Relaxed structures from a DFT study of these cases:
- bis(ethylcyclopentadienyl)ruthenium adsorbed on a full inhibitor layer of butylphosphonic acid (bound by BuPO3H2 + OH* → PC4H10O3* + H2O; 3.4 per nm²) on amorphous TiO2 with 4.1 OH per nm²
- the reaction [C4H9O3P]H* + Ru(EtCp)2 → [C4H9O3P]Ru(EtCp)* + EtCpH (Ru(EtCp)2 = bis(ethylcyclopentadienyl)ruthenium) at a full inhibitor layer of butylphosphonic acid (bound by BuPO3H2 + OH* → PC4H10O3* + H2O; 3.4 per nm²) on amorphous TiO2 with 4.1 OH per nm²
- the reaction O-H* + Ru(EtCp)2 → O-Ru(EtCp)* + EtCpH (Ru(EtCp)2 = bis(ethylcyclopentadienyl)ruthenium) at a full inhibitor layer of butylphosphonic acid (bound by BuPO3H2 + OH* → PC4H10O3* + H2O; 3.4 per nm²) on amorphous TiO2 with 4.1 OH per nm²
- bis(ethylcyclopentadienyl)ruthenium adsorbed on a full inhibitor layer of butylphosphonic acid (bound by BuPO3H2 + OH* → PC4H10O3* + H2O; 3.4 per nm²), less one molecule per cell, on amorphous TiO2 with 4.1 OH per nm²
- the reaction O-H* + Ru(EtCp)2 → O-Ru(EtCp)* + EtCpH (Ru(EtCp)2 = bis(ethylcyclopentadienyl)ruthenium) at a full inhibitor layer of butylphosphonic acid (bound by BuPO3H2 + OH* → PC4H10O3* + H2O; 3.4 per nm²), less one molecule per cell, on amorphous TiO2 with 4.1 OH per nm²
- the reaction [C4H9O3P]H* + Ru(EtCp)2 → [C4H9O3P]Ru(EtCp)* + EtCpH (Ru(EtCp)2 = bis(ethylcyclopentadienyl)ruthenium) at a full inhibitor layer of butylphosphonic acid (bound by BuPO3H2 + OH* → PC4H10O3* + H2O; 3.4 per nm²), less one molecule per cell, on amorphous TiO2 with 4.1 OH per nm²

They can include metastable forms and reference structures, such as a clean host or a free molecule. Learned potentials proposed many of the starting structures, and made any amorphous part.

A slab (C16H42O83P4Ti36), relaxed in r2SCAN+rVV10 with the first 47 atoms held:
181
Lattice="13 0 0 -6.5 11.2583 0 0 0 30" pbc="T T F"
O 7.145 3.862 6
O -3.152 5.491 6.403
O 4.19 3.112 6.476
O 3.922 0.177 6.751
Ti 8.773 4.061 6.781
O -2.293 8.465 6.923
O 9.6 2.466 7.042
Ti 5.65 3.967 7.07
Ti -2.344 6.75 7.475
Ti 3.905 1.723 7.724
O 5.365 5.664 7.66
Ti -2.189 10.043 7.885
O -0.652 6.258 7.987
Ti 9.406 1.253 8.396
O 8.118 4.448 8.43
O 4.618 8.38 8.356
O 4.009 11.092 8.418
O 5.609 2.754 8.466
O 7.615 0.843 8.588
O 2.293 1.978 8.579
O -0.467 9.516 8.633
O -3.709 9.711 8.83
Ti 5.281 6.845 9.042
O 4.681 0.531 9.054
O -3.212 6.684 9.059
O 7.301 7.459 9.077
O 1.489 4.777 9.332
O 6.505 10.214 9.357
Ti 4.756 9.804 9.48
Ti 6.247 1.338 9.596
Ti 8.244 5.801 9.605
Ti 0.101 5.889 9.558
Ti -5.105 9.102 9.731
O 9.809 2.031 9.945
O 3.756 6.204 9.909
Ti 1.299 1.832 10.098
Ti 0.307 9.35 10.187
O 2.165 9.78 10.227
O -0.526 1.768 10.281
O 6.402 5.481 10.282
O 0.693 7.411 10.531
Ti 2.87 4.807 10.566
O -1.097 5.112 10.661
O 4.293 3.589 10.766
O 5.373 8.192 10.752
O -0.17 11.157 10.923
O 1.778 0.325 10.963
O 6.78 2.571 11.095
O 8.883 5.025 11.15
Ti 10.99 1.418 11.198
O 1.829 3.086 11.321
O -1.361 8.972 11.345
O 4.383 10.727 11.256
Ti 5.804 4.261 11.439
O -4.467 8.796 11.446
Ti -2.46 4.954 11.813
Ti 2.689 10.099 11.94
O 10.669 3.062 12.144
O 1.979 5.529 12.1
O 8.805 0.689 12.178
O 4.695 5.62 12.306
Ti 1.521 7.307 12.288
O 3.136 8.157 12.345
Ti -2.906 8.588 12.276
Ti 5.112 7.545 12.396
O 0.949 9.32 12.419
O -2.509 6.783 12.462
Ti 7.457 1.767 12.656
Ti -0.719 10.33 12.731
Ti 2.181 0.091 12.756
O -2.683 10.514 12.829
O 6.848 7.057 12.96
O 11.914 1.196 13.092
Ti 1.919 3.403 13.184
O 6.25 3.941 13.369
O 5.536 9.093 13.411
O 6.269 0.699 13.487
O 2.274 1.667 13.577
O -2.126 4.82 13.744
O -5.513 10.425 13.738
Ti -1.438 3.033 13.825
O 0.286 3.682 13.809
O 0.411 6.845 13.792
H 0.248 5.892 13.913
O -3.766 8.219 14.02
Ti 7.327 8.439 14.003
Ti 5.348 10.867 14.034
O 8.284 2.598 14.113
Ti 4.756 5.044 14.131
O 3.237 4.113 14.23
O -0.891 9.233 14.236
O 3.554 10.586 14.165
Ti -2.963 6.463 14.352
O 4.461 6.853 14.429
O 8.549 5.547 14.933
H 7.165 0.285 15.023
Ti 7.407 4.196 15.039
O 1.6 8.689 15.23
O 10.679 2.533 15.285
Ti -0.201 8.04 15.415
H 4.32 1.911 15.497
O -1.782 6.999 15.525
O 7.937 0.285 15.621
O 5.877 5.008 15.659
O 6.769 7.989 15.667
O 12.292 0.069 15.783
Ti 9.026 1.886 15.758
Ti 2.698 9.895 15.84
Ti 5.101 7.388 16.084
H 5.002 0.524 16.348
O 4.209 8.908 16.251
C 4.717 1.574 16.46
O 8.07 3.187 16.506
H 2.192 6.189 16.548
O 0.071 3.908 16.564
O 3.183 6.045 16.63
O 0.545 6.347 16.641
H 5.629 2.139 16.675
O 10.076 0.507 16.846
H 2.806 3.532 16.772
H -0.339 3.029 16.971
H -2.442 5.221 17.021
P 11.627 0.553 17.126
O -0.352 8.959 17.105
H 2.807 1.117 17.314
P -0.094 5.187 17.416
C 3.672 1.742 17.558
O -0.885 1.888 17.584
H -5.512 10.09 17.624
C 3.17 3.175 17.739
H 5.175 4.038 17.722
H 8.374 5.47 17.727
O 1.995 9.722 17.684
H 8.327 7.229 17.84
C -1.81 5.283 17.905
O 5.06 6.729 17.934
P 3.788 5.874 18.108
H 7.187 1.086 18.161
H -2.151 7.381 18.233
P 0.638 9.318 18.234
H 5.097 9.665 18.23
C 4.238 4.144 18.274
H 2.31 3.172 18.412
H -1.936 4.334 18.446
C 8.308 6.305 18.427
C 5.553 10.637 18.41
H 4.062 1.366 18.51
C -5.921 10.551 18.53
H 0.986 0.308 18.578
O 0.613 4.994 18.799
C -2.179 6.454 18.813
H 7.333 6.244 18.912
H -1.111 10.797 18.855
H 1.462 5.492 18.979
H -3.441 9.403 19.01
H 7.413 3.445 19.06
O 2.796 6.334 19.136
H 1.638 7.568 19.124
C 7.215 0.678 19.175
O 0.824 8.129 19.233
C -0.093 10.635 19.216
H 4.455 3.962 19.331
H 5.122 11.047 19.329
H 8.267 0.467 19.389
C -3.559 6.275 19.441
H -1.424 6.546 19.598
H 7.22 8.737 19.686
C -5.446 9.777 19.753
C -3.93 9.842 19.886
H 5.631 1.902 19.965
H 9.419 5.329 19.994
H -3.597 10.88 19.964
C 7.471 3.024 20.066
C 6.693 1.718 20.158
H -3.711 7.065 20.181
H -0.168 10.261 20.241
H 8.529 2.861 20.291
H 7.087 10.198 20.65
H 7.094 3.77 20.768
H -3.573 9.311 20.77
H 6.752 1.315 21.175

A slab (C16H42O83P4Ti36), relaxed in r2SCAN+rVV10 with the first 47 atoms held:
181
Lattice="13 0 0 -6.5 11.2583 0 0 0 30" pbc="T T F"
O 7.145 3.862 6
O -3.152 5.491 6.403
O 4.19 3.112 6.476
O 3.922 0.177 6.751
Ti 8.773 4.061 6.781
O -2.293 8.465 6.923
O 9.6 2.466 7.042
Ti 5.65 3.967 7.07
Ti -2.344 6.75 7.475
Ti 3.905 1.723 7.724
O 5.365 5.664 7.66
Ti -2.189 10.043 7.885
O -0.652 6.258 7.987
Ti 9.406 1.253 8.396
O 8.118 4.448 8.43
O 4.618 8.38 8.356
O 4.009 11.092 8.418
O 5.609 2.754 8.466
O 7.615 0.843 8.588
O 2.293 1.978 8.579
O -0.467 9.516 8.633
O -3.709 9.711 8.83
Ti 5.281 6.845 9.042
O 4.681 0.531 9.054
O -3.212 6.684 9.059
O 7.301 7.459 9.077
O 1.489 4.777 9.332
O 6.505 10.214 9.357
Ti 4.756 9.804 9.48
Ti 6.247 1.338 9.596
Ti 8.244 5.801 9.605
Ti 0.101 5.889 9.558
Ti -5.105 9.102 9.731
O 9.809 2.031 9.945
O 3.756 6.204 9.909
Ti 1.299 1.832 10.098
Ti 0.307 9.35 10.187
O 2.165 9.78 10.227
O -0.526 1.768 10.281
O 6.402 5.481 10.282
O 0.693 7.411 10.531
Ti 2.87 4.807 10.566
O -1.097 5.112 10.661
O 4.293 3.589 10.766
O 5.373 8.192 10.752
O -0.17 11.157 10.923
O 1.778 0.325 10.963
O 6.777 2.572 11.098
O 8.883 5.021 11.148
Ti 10.99 1.417 11.196
O 1.825 3.087 11.323
O -1.362 8.97 11.344
O 4.383 10.728 11.255
Ti 5.803 4.262 11.441
O -4.469 8.795 11.448
Ti -2.461 4.951 11.812
Ti 2.69 10.1 11.941
O 10.668 3.058 12.146
O 1.978 5.529 12.099
O 8.801 0.69 12.173
O 4.693 5.618 12.307
Ti 1.521 7.307 12.286
O 3.138 8.158 12.344
Ti -2.906 8.585 12.274
Ti 5.111 7.544 12.395
O 0.948 9.32 12.415
O -2.514 6.779 12.46
Ti 7.451 1.762 12.656
Ti -0.72 10.327 12.731
Ti 2.183 0.093 12.756
O -2.685 10.512 12.828
O 6.849 7.052 12.958
O 11.923 1.196 13.09
Ti 1.915 3.406 13.188
O 6.249 3.943 13.377
O 5.541 9.091 13.409
O 6.265 0.695 13.491
O 2.278 1.67 13.576
O -2.123 4.818 13.742
O -5.514 10.428 13.738
Ti -1.441 3.031 13.828
O 0.285 3.679 13.827
O 0.4 6.835 13.778
H 0.236 5.882 13.898
O -3.764 8.215 14.019
Ti 7.331 8.435 13.997
Ti 5.361 10.87 14.028
O 8.275 2.591 14.116
Ti 4.754 5.045 14.133
O 3.557 10.593 14.138
O 3.23 4.121 14.236
O -0.89 9.23 14.232
Ti -2.964 6.458 14.352
O 4.461 6.851 14.427
O 8.555 5.533 14.947
H 7.159 0.269 15.032
Ti 7.401 4.193 15.05
O 1.61 8.675 15.187
O 10.668 2.535 15.284
Ti -0.19 8.029 15.402
H 4.151 2.073 15.549
O -1.776 6.994 15.516
O 7.929 0.266 15.633
O 5.877 5.021 15.666
O 6.786 7.977 15.663
O 12.294 0.092 15.776
Ti 9.015 1.876 15.753
Ti 2.715 9.879 15.796
Ti 5.115 7.387 16.08
O 4.242 8.921 16.203
H 4.843 0.618 16.254
C 4.616 1.67 16.452
O 8.054 3.164 16.514
H 5.567 2.187 16.613
O 0.097 3.908 16.615
H 2.203 6.214 16.557
O 0.552 6.349 16.626
O 3.194 6.078 16.653
O 10.072 0.498 16.836
H 2.721 3.586 16.937
H -0.337 3.034 17.011
H -2.44 5.158 17.015
P 11.622 0.558 17.122
O -0.328 8.936 17.097
P -0.09 5.209 17.427
H 2.809 1.17 17.484
C 3.679 1.814 17.648
O -0.911 1.895 17.595
O 2.053 9.652 17.639
H -5.479 10.191 17.606
H 5.155 4.113 17.733
H 8.183 6.883 17.805
C 3.163 3.235 17.874
C -1.814 5.3 17.895
H 8.363 5.136 17.983
O 5.059 6.793 17.952
H 6.066 0.151 18.077
P 3.783 5.947 18.143
H -2.302 7.386 18.061
P 0.665 9.381 18.19
H 5.135 9.653 18.191
C 4.248 4.223 18.333
C 5.561 10.634 18.394
H -1.916 4.386 18.498
C 8.273 6.073 18.536
C -5.913 10.592 18.529
H 0.957 0.358 18.632
H 4.165 1.447 18.559
H 2.354 3.215 18.607
C -2.22 6.519 18.722
O 0.6 5.079 18.825
H 6.644 2.297 18.947
C -0.013 10.857 18.922
H 8.42 0.538 19.02
H 1.45 5.583 18.989
H -3.393 9.518 18.989
H 7.336 6.034 19.093
O 2.781 6.425 19.151
H 1.585 7.716 19.246
O 0.792 8.307 19.325
H 5.105 11.015 19.314
H 4.524 4.061 19.38
H -1.431 6.743 19.445
C -3.538 6.297 19.46
C 7.521 0.47 19.64
H 7.289 8.725 19.589
H -0.85 10.579 19.57
C -5.423 9.773 19.717
H 8.9 2.887 19.817
C 6.99 1.876 19.898
C -3.911 9.896 19.875
H -3.625 10.944 20.003
H 9.573 5.443 20.137
H -3.728 7.166 20.095
C 8.047 2.794 20.495
H 7.825 -0.001 20.58
H 6.114 1.826 20.554
H 7.082 10.125 20.628
H 7.652 3.797 20.667
H -3.544 9.342 20.74
H 8.417 2.409 21.448

A slab (C30H60O83P4RuTi36), relaxed in r2SCAN+rVV10 with the first 47 atoms held:
214
Lattice="13 0 0 -6.5 11.2583 0 0 0 32.5" pbc="T T F"
O 7.145 3.862 6
O -3.152 5.491 6.403
O 4.19 3.112 6.476
O 3.922 0.177 6.751
Ti 8.773 4.061 6.781
O -2.293 8.465 6.923
O 9.6 2.466 7.042
Ti 5.65 3.967 7.07
Ti -2.344 6.75 7.476
Ti 3.905 1.723 7.724
O 5.365 5.664 7.66
Ti -2.189 10.043 7.885
O -0.652 6.258 7.987
Ti 9.406 1.253 8.396
O 8.118 4.448 8.43
O 4.618 8.38 8.356
O 4.009 11.092 8.418
O 5.609 2.754 8.466
O 7.615 0.843 8.588
O 2.293 1.978 8.579
O -0.467 9.516 8.633
O -3.709 9.711 8.83
Ti 5.281 6.845 9.042
O 4.681 0.531 9.054
O -3.212 6.684 9.059
O 7.301 7.459 9.077
O 1.489 4.777 9.332
O 6.505 10.214 9.358
Ti 4.756 9.804 9.48
Ti 6.247 1.338 9.596
Ti 8.244 5.801 9.605
Ti 0.101 5.889 9.558
Ti -5.105 9.102 9.731
O 9.809 2.031 9.945
O 3.756 6.204 9.909
Ti 1.299 1.832 10.098
Ti 0.307 9.35 10.187
O 2.165 9.78 10.227
O -0.526 1.768 10.281
O 6.402 5.481 10.282
O 0.693 7.411 10.531
Ti 2.87 4.807 10.566
O -1.097 5.112 10.661
O 4.293 3.589 10.766
O 5.373 8.192 10.752
O -0.17 11.157 10.923
O 1.778 0.325 10.963
O 6.788 2.571 11.092
Ti 10.989 1.416 11.198
O 8.883 5.028 11.151
O 1.827 3.09 11.317
O 4.387 10.723 11.258
Ti 5.809 4.256 11.434
O -4.469 8.8 11.447
O -1.352 8.97 11.366
Ti -2.46 4.956 11.814
Ti 2.691 10.091 11.931
O 10.67 3.063 12.141
O 1.983 5.528 12.101
O 8.823 0.681 12.188
O 4.706 5.63 12.303
Ti 1.524 7.309 12.287
O 3.144 8.162 12.349
Ti -2.91 8.59 12.276
Ti 5.117 7.557 12.4
O 0.958 9.314 12.424
O -2.507 6.785 12.463
Ti 7.467 1.759 12.649
Ti 2.186 0.09 12.757
Ti -0.709 10.31 12.769
O -2.68 10.508 12.844
O 6.852 7.066 12.971
O 11.91 1.198 13.092
Ti 1.914 3.413 13.177
O 6.26 3.939 13.359
O 5.54 9.104 13.419
O 6.29 0.695 13.491
O 2.264 1.675 13.567
O -2.128 4.817 13.746
Ti -1.437 3.033 13.823
O 0.282 3.69 13.806
O 0.416 6.864 13.785
O -5.498 10.427 13.752
H 0.27 5.911 13.92
O -3.762 8.222 14.024
Ti 7.33 8.444 14.019
Ti 5.348 10.876 14.047
O 8.302 2.593 14.107
Ti 4.762 5.054 14.117
O 3.243 4.122 14.214
O 3.576 10.599 14.243
O -0.853 9.264 14.288
Ti -2.948 6.47 14.354
O 4.464 6.862 14.438
O 8.561 5.555 14.935
H 7.193 0.28 15.028
Ti 7.424 4.201 15.018
H 4.132 2.023 15.202
O 10.696 2.533 15.297
O 1.617 8.69 15.27
O -1.768 7 15.527
Ti -0.167 8.027 15.47
O 5.899 5.021 15.633
O 7.946 0.292 15.65
O 6.762 7.994 15.683
O 12.322 0.106 15.789
H 4.647 0.46 15.811
Ti 9.038 1.888 15.755
Ti 2.702 9.885 15.92
C 4.512 1.51 16.087
Ti 5.105 7.357 16.105
H 5.503 1.917 16.318
O 4.197 8.864 16.346
O 8.081 3.195 16.492
O 0.602 6.295 16.548
O 0.17 3.856 16.572
O 3.252 5.996 16.642
H 2.263 6.155 16.565
H 2.749 3.552 16.684
O 10.105 0.513 16.891
H 2.611 1.136 16.99
H -0.274 2.998 16.992
H -2.374 5.129 16.957
P 11.662 0.571 17.135
O -0.333 8.815 17.187
C 3.538 1.657 17.25
H 5.221 3.851 17.433
P -0.022 5.164 17.372
O -0.869 1.904 17.621
C 3.171 3.1 17.584
H -5.419 10.138 17.572
H -0.899 11.187 17.649
O 1.936 9.767 17.714
C -1.748 5.235 17.842
H 8.403 5.317 17.789
H 8.313 7.078 17.813
O 5.15 6.604 17.933
H 3.927 1.159 18.145
C 4.347 3.959 18.076
P 3.905 5.699 18.084
H -2.165 7.331 18.097
H 6.636 1.873 18.15
H 5.207 9.667 18.2
H 2.375 3.108 18.333
P 0.535 9.499 18.291
H -1.856 4.301 18.412
C 8.344 6.186 18.447
C 5.645 10.645 18.388
H 8.046 0.919 18.481
C -5.83 10.578 18.487
H 1.067 0.337 18.558
C -0.316 11.07 18.561
C -2.136 6.427 18.712
C 7.013 1.081 18.802
O 0.672 5.062 18.765
H 1.577 5.503 18.929
H 7.392 6.128 18.976
H -3.325 9.456 19.019
H 4.642 3.692 19.097
O 2.965 6.036 19.192
H 5.236 11.029 19.327
C -3.48 6.234 19.41
H 3.417 8.416 19.416
H -1.037 10.902 19.366
H -1.35 6.583 19.453
O 0.585 8.648 19.548
H 7.331 8.734 19.59
H 2.825 11.039 19.622
H 7.566 3.627 19.688
C -5.363 9.78 19.697
C -3.856 9.874 19.88
H 9.55 5.31 20.001
H -3.547 10.919 19.983
H 8.922 2.601 20.132
H -3.624 7.052 20.124
C 6.998 1.606 20.23
C 3.394 8.984 20.333
C 7.882 2.838 20.375
C 3.028 10.376 20.447
H 5.965 1.851 20.509
H 5.675 6.991 20.507
H -1.331 8.31 20.647
H 7.131 10.16 20.593
H 0.339 6.019 20.811
H -3.525 9.337 20.77
H 7.32 0.817 20.918
H 7.858 3.245 21.389
H 3.467 6.349 21.417
Ru 1.501 9.169 21.457
C 5.545 6.867 21.583
C 3.614 8.45 21.622
C -1.135 8.434 21.709
H -1.936 5.662 21.795
H -1.028 10.73 21.772
C 3.014 10.705 21.822
H 5.879 5.863 21.852
C 0.183 6.135 21.885
H -0.894 4.26 22.021
C 4.075 7.071 21.963
H 6.193 7.589 22.085
C -0.573 9.791 22.058
H 9.287 0.414 22.245
C 0.022 7.582 22.197
C -1.036 5.306 22.298
H -2.065 8.207 22.258
H 1.085 5.756 22.376
C 3.342 9.515 22.55
H 3.93 6.9 23.034
C 0.66 8.268 23.245
C 0.294 9.656 23.164
H -1.208 5.359 23.375
H 3.409 9.43 23.625
H 0.635 10.442 23.822
H 1.354 7.837 23.953

A slab (C23H50O83P4RuTi36), relaxed in r2SCAN+rVV10 with the first 47 atoms held:
197
Lattice="13 0 0 -6.5 11.2583 0 0 0 32.5" pbc="T T F"
O 7.145 3.862 6
O -3.152 5.491 6.403
O 4.19 3.112 6.476
O 3.922 0.177 6.751
Ti 8.773 4.061 6.781
O -2.293 8.465 6.923
O 9.6 2.466 7.042
Ti 5.65 3.967 7.07
Ti -2.344 6.75 7.476
Ti 3.905 1.723 7.724
O 5.365 5.664 7.66
Ti -2.189 10.043 7.885
O -0.652 6.258 7.987
Ti 9.406 1.253 8.396
O 8.118 4.448 8.43
O 4.618 8.38 8.356
O 4.009 11.092 8.418
O 5.609 2.754 8.466
O 7.615 0.843 8.588
O 2.293 1.978 8.579
O -0.467 9.516 8.633
O -3.709 9.711 8.83
Ti 5.281 6.845 9.042
O 4.681 0.531 9.054
O -3.212 6.684 9.059
O 7.301 7.459 9.077
O 1.489 4.777 9.332
O 6.505 10.214 9.358
Ti 4.756 9.804 9.48
Ti 6.247 1.338 9.596
Ti 8.244 5.801 9.605
Ti 0.101 5.889 9.558
Ti -5.105 9.102 9.731
O 9.809 2.031 9.945
O 3.756 6.204 9.909
Ti 1.299 1.832 10.098
Ti 0.307 9.35 10.187
O 2.165 9.78 10.227
O -0.526 1.768 10.281
O 6.402 5.481 10.282
O 0.693 7.411 10.531
Ti 2.87 4.807 10.566
O -1.097 5.112 10.661
O 4.293 3.589 10.766
O 5.373 8.192 10.752
O -0.17 11.157 10.923
O 1.778 0.325 10.963
O 6.781 2.573 11.093
O 8.883 5.026 11.15
Ti 10.99 1.417 11.198
O 1.83 3.086 11.322
O -1.362 8.972 11.345
O 4.383 10.726 11.256
Ti 5.804 4.26 11.438
O -4.47 8.794 11.447
Ti -2.46 4.954 11.814
Ti 2.688 10.098 11.941
O 10.669 3.061 12.143
O 1.983 5.529 12.1
O 8.806 0.688 12.179
O 4.695 5.622 12.311
Ti 1.519 7.307 12.287
O 3.139 8.159 12.349
Ti -2.906 8.587 12.276
Ti 5.107 7.549 12.394
O 0.949 9.319 12.417
O -2.509 6.782 12.462
Ti 7.458 1.768 12.654
Ti -0.721 10.33 12.734
Ti 2.18 0.092 12.757
O -2.686 10.514 12.829
O 6.842 7.053 12.965
O 11.913 1.196 13.091
Ti 1.919 3.407 13.186
O 6.253 3.937 13.367
O 5.535 9.09 13.415
O 6.269 0.702 13.484
O 2.272 1.67 13.577
O -2.129 4.816 13.745
O -5.512 10.424 13.739
Ti -1.439 3.031 13.825
O 0.284 3.684 13.801
O 0.394 6.847 13.77
H 0.249 5.893 13.902
O -3.766 8.218 14.02
Ti 7.329 8.437 14
Ti 5.342 10.867 14.036
O 8.291 2.597 14.109
Ti 4.757 5.041 14.131
O 3.235 4.118 14.242
O -0.891 9.24 14.235
O 3.561 10.587 14.174
Ti -2.96 6.462 14.354
O 4.446 6.843 14.456
O 8.551 5.545 14.938
H 7.172 0.276 15.018
Ti 7.411 4.193 15.033
O 1.609 8.674 15.218
O 10.682 2.53 15.289
H 4.184 1.86 15.424
Ti -0.197 8.04 15.415
O -1.781 6.994 15.528
O 7.945 0.279 15.613
O 5.881 5.002 15.657
O 6.775 7.99 15.669
O 12.295 0.086 15.785
Ti 9.025 1.88 15.754
Ti 2.687 9.877 15.864
Ti 5.111 7.389 16.093
H 4.996 0.512 16.227
C 4.686 1.554 16.346
O 4.224 8.905 16.27
H 5.595 2.154 16.457
O 8.066 3.179 16.503
O 0.097 3.863 16.556
O 0.575 6.308 16.573
H 2.176 6.202 16.66
H 2.819 3.496 16.82
O 3.178 6.08 16.751
O 10.077 0.512 16.862
H -0.333 2.991 16.979
H -2.398 5.197 17.018
P 11.627 0.559 17.126
O -0.339 8.928 17.092
H 2.889 1.059 17.394
P -0.049 5.162 17.373
C 3.756 1.71 17.543
H -5.534 10.064 17.542
O -0.887 1.889 17.604
H 5.229 4.012 17.636
H 8.443 5.392 17.739
O 1.99 9.714 17.665
C 3.239 3.133 17.763
H 8.392 7.154 17.8
C -1.755 5.261 17.894
O 5.136 6.705 17.952
H 6.828 1.062 18.079
C 4.328 4.102 18.248
P 3.883 5.837 18.16
H -2.094 7.358 18.226
H 5.089 9.676 18.245
P 0.66 9.212 18.254
H -1.871 4.311 18.436
C 8.373 6.247 18.414
C 5.573 10.64 18.402
H 1.021 0.282 18.495
H 4.253 1.355 18.454
H 2.416 3.119 18.48
C -5.899 10.53 18.464
O 0.716 4.967 18.732
C -2.118 6.43 18.806
H -3.404 9.388 18.845
H 7.397 6.197 18.895
H 8.208 0.526 18.998
C 7.122 0.651 19.049
H 7.266 3.422 19.004
H 1.418 5.614 18.968
O 0.876 7.969 19.102
H -1.111 10.584 19.056
H 4.614 3.896 19.285
O 2.994 6.231 19.314
C -0.037 10.544 19.255
H 5.187 11.072 19.332
C -3.498 6.248 19.434
H -1.36 6.527 19.586
H 7.288 8.707 19.601
C -5.38 9.75 19.665
C -3.86 9.817 19.742
H -3.529 10.856 19.816
H 8.597 2.817 19.976
C 7.514 2.967 19.965
H 9.487 5.311 20.004
C 6.786 1.644 20.155
H 5.703 1.807 20.191
H -3.662 7.048 20.161
H 0.081 10.222 20.293
H 5.703 6.491 20.484
Ru 2.48 7.957 20.46
H -3.467 9.279 20.607
H -5.811 10.166 20.583
H 5.079 9.057 20.713
H 2.964 10.747 20.684
H 7.27 3.683 20.752
H 7.057 1.206 21.124
C 3.026 9.819 21.235
C 4.159 8.923 21.26
C 5.962 6.54 21.543
H 6.609 7.408 21.684
H 6.545 5.653 21.793
C 3.843 7.803 22.089
C 2 9.253 22.051
H 4.122 5.717 22.32
H 1.026 9.674 22.25
C 4.716 6.633 22.412
C 2.492 7.994 22.541
H 1.934 7.295 23.148
H 5.009 6.699 23.467
